Relaxed surfaces of TiZrN4Zn2 (Pc)

Miller indices refer to the conventional cell with roughly a = 5.2 Å, b = 6.3 Å, c = 5.4 Å, beta = 90.0°. A slab's termination, or an adsorbate's site, needn't be the most stable one. Unless it was free, the lattice is the bulk crystal's, which may come from another functional.

A (010) slab (16 N, 4 Ti, 8 Zn and 4 Zr atoms), relaxed in r2SCAN+rVV10:
32
Lattice="5.1947 0 0 -0.0124 5.4187 0 0 0 26.2295" pbc="T T F"
Zn 2.708 0.245 7.287
N 4.297 1.211 7.393
N 1.355 4.366 7.533
Ti 0.186 2.741 7.762
Zr 0.063 0.087 8.915
N 4.278 3.612 9.022
N 1.3 1.847 9.077
Zn 2.38 3.535 9.124
Zn 2.336 0.882 10.745
N 4.247 0.867 10.759
Zr 5.187 2.805 10.823
N 1.342 4.543 10.754
Ti 5.152 0.128 12.261
N 1.309 1.808 12.286
Zn 2.317 3.67 12.369
N 4.245 3.741 12.434
N 4.251 1.031 13.796
Zn 2.324 0.961 13.86
N 1.303 4.517 13.944
Ti 5.145 2.837 13.969
Zr 5.193 0.096 15.406
N 1.348 1.834 15.476
Zn 2.33 3.591 15.485
N 4.241 3.577 15.47
Zn 2.387 0.826 17.105
N 4.284 0.903 17.208
N 1.294 4.556 17.152
Zr 0.057 2.796 17.314
Ti 0.193 0.031 18.468
N 1.361 1.657 18.696
N 4.291 3.921 18.837
Zn 2.702 2.955 18.942

A (011) slab (24 N, 6 Ti, 12 Zn and 6 Zr atoms), relaxed in r2SCAN+rVV10 with the first 19 atoms held:
48
Lattice="5.1947 0 0 -0.0124 8.3187 0 0 0 26.9787" pbc="T T F"
N 1.377 4.168 11.256
Zn 2.379 2.335 11.611
N 4.293 2.267 11.623
Ti 0.014 0.617 12.024
N 1.328 7.127 12.261
N 4.287 5.37 12.53
Zn 2.373 5.348 12.596
Zr 0.069 3.543 13.019
N 1.334 1.735 13.319
Zn 2.384 0.015 13.665
N 4.313 0.096 13.656
Zr 0.063 6.557 14.003
N 1.371 4.719 14.353
Zn 2.378 2.941 14.725
N 4.307 2.919 14.803
Ti 0.008 1.227 15.071
N 1.365 7.698 15.367
N 4.28 5.796 15.734
Zn 2.367 5.865 15.723
N 4.63 6.876 7.28
Zn 2.936 6.699 7.884
Zn 2.71 2.531 8.032
N 1.415 3.814 8.09
Ti 0.322 5.403 8.096
N 4.246 1.679 8.417
Zr 0.035 8.301 8.819
N 1.526 6.571 9.123
N 4.388 4.874 9.503
Zn 2.473 4.745 9.7
Zr 0.113 2.875 9.758
N 1.359 1.179 10.16
N 4.324 7.666 10.575
Zn 2.403 7.858 10.638
Ti 0.047 5.968 11.04
Ti 0.007 4.153 16.094
N 1.377 2.327 16.332
Zn 2.475 0.569 16.625
N 4.378 0.652 16.729
Zr 0.051 7.121 17.297
N 1.298 5.266 17.394
N 4.362 3.552 17.745
Zr 0.515 1.844 18.156
Zn 2.593 3.928 18.196
N 1.487 0.002 18.379
Ti 0.2 4.676 18.894
N 4.316 6.278 19.017
Zn 2.79 7.249 19.031
N 1.267 3.245 19.481

A (010) slab (24 N, 6 Ti, 12 Zn and 6 Zr atoms), relaxed in r2SCAN+rVV10 with the first 24 atoms held:
48
Lattice="5.1947 0 0 -0.0124 5.4187 0 0 0 32.5414" pbc="T T F"
N 1.334 1.771 12.349
Zn 2.378 3.623 12.35
Ti 0.014 0.061 12.354
N 4.307 3.669 12.418
N 4.313 0.959 13.812
Zn 2.384 0.914 13.88
Ti 0.008 2.77 13.876
N 1.328 4.481 13.88
Zr 0.075 0.013 15.448
N 4.287 3.54 15.389
Zn 2.373 3.576 15.448
N 1.377 1.791 15.471
Zn 2.379 0.867 17.093
Zr 0.069 2.722 17.094
N 1.371 4.5 17.07
N 4.293 0.831 17.152
Ti 0.014 0.061 18.666
N 1.334 1.771 18.661
Zn 2.378 3.623 18.662
N 4.307 3.669 18.73
N 4.313 0.959 20.124
Zn 2.384 0.914 20.191
Ti 0.008 2.77 20.187
N 1.328 4.481 20.192
Zn 2.81 0.148 7.279
N 4.388 1.132 7.398
N 1.44 4.29 7.531
Ti 0.273 2.664 7.759
Zr 0.151 0.012 8.939
N 4.355 3.54 9.01
N 1.368 1.785 9.108
Zn 2.456 3.474 9.139
N 1.427 4.472 10.732
Zn 2.406 0.814 10.777
N 4.322 0.796 10.781
Zr 0.052 2.725 10.794
Zr 0.059 0.015 21.747
N 1.433 1.763 21.809
Zn 2.4 3.523 21.764
N 4.316 3.505 21.76
Zn 2.463 0.764 23.402
N 1.362 4.494 23.433
N 4.361 0.831 23.531
Zr 0.145 2.721 23.602
Ti 0.267 5.373 24.782
N 1.446 1.581 25.01
N 4.381 3.841 25.143
Zn 2.804 2.857 25.262
